Relaxed crystal structures

Pd3AsSe5 (P31m), relaxed in r2SCAN:
{"group": "P31m", "cell": {"a": 6.536, "c": 4.854}, "sites": [["Pd", "3c", 0.3335, 0, 0], ["As", "1a", 0, 0, 0.2612], ["Se", "2b", "1/3", "2/3", 0.2608], ["Se", "3c", 0.683, 0, 0.731]]}

Pd2As2Se3 (Pmn21), relaxed in r2SCAN:
{"group": "Pmn2_1", "cell": {"a": 10.209, "b": 6.002, "c": 5.819}, "sites": [["Pd", "4b", 0.2445, 0.7541, 0], ["As", "4b", 0.2983, 0.3809, 0.1192], ["Se", "4b", 0.1741, 0.1294, 0.8819], ["Se", "2a", 0, 0.7435, 0.4379]]}

Pd6As2Se11 (P1), relaxed in r2SCAN:
{"group": "P1", "cell": {"a": 5.845, "b": 11.969, "c": 7.053, "alpha": 83.75, "beta": 87.31, "gamma": 87.34}, "sites": [["Pd", "1a", 0, 0.003, 0.003], ["Pd", "1a", 0.4871, 0.2103, 0.7289], ["Pd", "1a", -0.0131, 0.3455, 0.3607], ["Pd", "1a", 0.4858, 0.4815, 0.9791], ["Pd", "1a", -0.0035, 0.6458, 0.6278], ["Pd", "1a", 0.5005, 0.8017, 0.2705], ["As", "1a", 0.6173, 0.0769, 0.9799], ["As", "1a", 0.6084, 0.3449, 0.2382], ["Se", "1a", 0.3868, 0.919, -0.0184], ["Se", "1a", 0.3565, 0.3743, 0.5087], ["Se", "1a", 0.6227, 0.6423, 0.489], ["Se", "1a", 0.3737, 0.6505, 0.7671], ["Se", "1a", 0.0993, 0.1943, 0.8711], ["Se", "1a", 0.878, 0.19, 0.5907], ["Se", "1a", 0.0937, 0.4995, 0.1215], ["Se", "1a", 0.8822, 0.4801, 0.8441], ["Se", "1a", 0.1115, 0.8103, 0.4155], ["Se", "1a", 0.8911, 0.8133, 0.1359], ["Se", "1a", 0.4678, 0.1552, 0.2612]]}

Pd4As2Se7 (P1), relaxed in r2SCAN:
{"group": "P1", "cell": {"a": 5.882, "b": 7.843, "c": 7.731, "alpha": 95.41, "beta": 90.69, "gamma": 91.49}, "sites": [["Pd", "1a", 0, 0, 0], ["Pd", "1a", 0.5048, 0.3013, 0.8032], ["Pd", "1a", 0.0023, 0.4844, 0.4854], ["Pd", "1a", 0.4912, 0.6884, 0.174], ["As", "1a", 0.6258, 0.1119, 0.0088], ["As", "1a", 0.6219, 0.4883, 0.3696], ["Se", "1a", 0.3726, 0.8724, 0.9475], ["Se", "1a", 0.3872, 0.5241, 0.6199], ["Se", "1a", 0.1234, 0.287, 0.9254], ["Se", "1a", 0.8799, 0.2647, 0.6695], ["Se", "1a", 0.1188, 0.7122, 0.3107], ["Se", "1a", 0.8732, 0.7098, 0.0584], ["Se", "1a", 0.4749, 0.201, 0.2901]]}

Pd6As2Se11 (P1), relaxed in r2SCAN:
{"group": "P1", "cell": {"a": 5.896, "b": 11.428, "c": 7.484, "alpha": 80.62, "beta": 83.81, "gamma": 82.58}, "sites": [["Pd", "1a", 0, 0.003, 0.003], ["Pd", "1a", 0.4626, 0.2205, 0.7146], ["Pd", "1a", -0.027, 0.3505, 0.3539], ["Pd", "1a", 0.4845, 0.4914, 0.9906], ["Pd", "1a", 0.0014, 0.6422, 0.6455], ["Pd", "1a", 0.5177, 0.7914, 0.2923], ["As", "1a", 0.6098, 0.0824, 0.9652], ["As", "1a", 0.6085, 0.3456, 0.2399], ["Se", "1a", 0.4037, 0.9121, 0.0105], ["Se", "1a", 0.3234, 0.3883, 0.4808], ["Se", "1a", 0.642, 0.628, 0.5241], ["Se", "1a", 0.3567, 0.6641, 0.7663], ["Se", "1a", 0.1132, 0.1245, 0.7188], ["Se", "1a", 0.8323, 0.2984, 0.6741], ["Se", "1a", 0.1207, 0.4057, 0.0346], ["Se", "1a", 0.8494, 0.5783, 0.9604], ["Se", "1a", 0.1462, 0.7091, 0.3281], ["Se", "1a", 0.8717, 0.8845, 0.2891], ["Se", "1a", 0.4647, 0.1552, 0.2445]]}

Pd6As2Se11 (P1), relaxed in r2SCAN:
{"group": "P1", "cell": {"a": 5.853, "b": 10.121, "c": 8.191, "alpha": 79.91, "beta": 92.7, "gamma": 95.09}, "sites": [["Pd", "1a", 0, 0, 0], ["Pd", "1a", 0.5026, 0.2105, 0.6972], ["Pd", "1a", 0.0103, 0.3654, 0.3535], ["Pd", "1a", 0.4993, 0.5168, 0.006], ["Pd", "1a", -0.0136, 0.6852, 0.6755], ["Pd", "1a", 0.4858, 0.8239, 0.325], ["As", "1a", 0.6223, 0.0772, 0.9542], ["As", "1a", 0.6306, 0.3674, 0.2418], ["Se", "1a", 0.3635, 0.8786, 0.0274], ["Se", "1a", 0.4021, 0.3878, 0.4643], ["Se", "1a", 0.6144, 0.7856, 0.6161], ["Se", "1a", 0.3607, 0.5983, 0.7266], ["Se", "1a", 0.1102, 0.1038, 0.718], ["Se", "1a", 0.8997, 0.3016, 0.6473], ["Se", "1a", 0.1059, 0.4212, 0.0589], ["Se", "1a", 0.8916, 0.6176, 0.9687], ["Se", "1a", 0.0901, 0.7277, 0.3831], ["Se", "1a", 0.8855, 0.9221, 0.284], ["Se", "1a", 0.4744, 0.1488, 0.1964]]}

Pd6As2Se11 (P1), relaxed in r2SCAN:
{"group": "P1", "cell": {"a": 5.9, "b": 10.627, "c": 7.813, "alpha": 80.68, "beta": 95.26, "gamma": 98.22}, "sites": [["Pd", "1a", 0, 0, 0], ["Pd", "1a", 0.5235, 0.2105, 0.6963], ["Pd", "1a", 0.0272, 0.3674, 0.342], ["Pd", "1a", 0.4987, 0.5132, -0.021], ["Pd", "1a", -0.0045, 0.7028, 0.6614], ["Pd", "1a", 0.4909, 0.8441, 0.3194], ["As", "1a", 0.6336, 0.0766, 0.9572], ["As", "1a", 0.6404, 0.3718, 0.2251], ["Se", "1a", 0.3485, 0.8913, 0.0092], ["Se", "1a", 0.4291, 0.3843, 0.4652], ["Se", "1a", 0.6373, 0.7978, 0.6241], ["Se", "1a", 0.3574, 0.616, 0.6925], ["Se", "1a", 0.1531, 0.2035, 0.8201], ["Se", "1a", 0.8848, 0.192, 0.5701], ["Se", "1a", 0.1469, 0.5369, 0.1067], ["Se", "1a", 0.8667, 0.5096, 0.8629], ["Se", "1a", 0.1298, 0.8747, 0.4325], ["Se", "1a", 0.8497, 0.8152, 0.2081], ["Se", "1a", 0.4959, 0.1513, 0.2029]]}
